Relaxed structures: CdS/Hg0.6875Cd0.3125S on ZnTe(001)

Each layer is strained to the substrate's lattice, and an alloy is one quasirandom cell.

A superlattice of the two layers (Cd30Hg18S48), relaxed in r2SCAN:
96
Lattice="8.6083 0 0 0 8.6083 0 0 0 33.2047" pbc="T T T"
Cd 0 0.001 0.687
Cd 4.303 0.001 0.691
Cd 0 4.304 0.685
Cd 4.304 4.305 0.688
S 2.151 0 2.061
S 6.457 0 2.06
S 2.151 4.304 2.06
S 6.457 4.304 2.059
Cd 2.151 2.153 3.433
Cd 6.456 2.153 3.432
Cd 2.151 6.456 3.433
Cd 6.456 6.456 3.432
S 0 2.152 4.806
S 4.304 2.152 4.805
S 0 6.457 4.806
S 4.304 6.456 4.805
Cd 0 0 6.178
Cd 4.304 0 6.178
Cd 0 4.304 6.178
Cd 4.304 4.304 6.178
S 2.152 0 7.552
S 6.456 0 7.552
S 2.152 4.304 7.551
S 6.456 4.304 7.551
Cd 2.152 2.153 8.924
Cd 6.456 2.153 8.924
Cd 2.151 6.456 8.925
Cd 6.456 6.456 8.925
S 0 2.153 10.298
S 4.304 2.153 10.296
S 0 6.455 10.298
S 4.304 6.456 10.296
Cd 0 0 11.667
Cd 4.304 0 11.666
Cd 0 4.304 11.673
Cd 4.304 4.304 11.669
S 2.152 0 13.039
S 6.456 0 13.039
S 2.154 4.304 13.044
S 6.454 4.304 13.044
Cd 2.158 2.151 14.413
Cd 6.45 2.151 14.413
Cd 2.157 6.457 14.411
Cd 6.45 6.457 14.411
S 4.304 2.131 15.789
S 0 2.151 15.773
S 0 6.457 15.772
S 4.304 6.477 15.788
Cd 4.303 0 17.192
Hg 0 4.305 17.173
Hg 4.305 4.306 17.167
Hg 8.607 8.607 17.175
S 2.161 0 18.573
S 6.446 0.001 18.572
S 2.153 4.302 18.577
S 6.456 4.302 18.576
Hg 2.155 2.149 19.979
Hg 6.453 2.149 19.979
Hg 2.155 6.457 19.975
Hg 6.452 6.458 19.974
S -0.001 2.152 21.378
S 4.304 2.159 21.389
S 4.305 6.443 21.384
S 8.607 6.456 21.371
Cd 4.307 4.301 22.769
Hg 8.604 4.305 22.78
Hg 4.309 8.604 22.777
Hg 8.605 8.607 22.775
S 6.457 -0.001 24.185
S 2.169 4.319 24.16
S 6.437 4.306 24.171
S 2.152 8.593 24.172
Hg 2.163 2.156 25.548
Cd 6.456 2.159 25.542
Cd 6.451 6.451 25.549
Cd 2.157 6.45 25.557
S 4.324 2.138 26.942
S 8.599 2.154 26.922
S 4.305 6.474 26.929
S 8.607 6.454 26.912
Hg 0 4.308 28.322
Hg 4.306 4.31 28.321
Cd 4.302 8.606 28.327
Hg 8.605 8.606 28.318
S 2.16 0 29.708
S 6.444 0 29.713
S 2.153 4.305 29.72
S 6.458 4.306 29.727
Hg 2.152 2.148 31.118
Hg 6.455 2.148 31.122
Hg 2.152 6.461 31.119
Hg 6.456 6.462 31.124
S 0.001 2.152 32.524
S 4.303 2.151 32.528
S 0.001 6.458 32.525
S 4.302 6.458 32.529
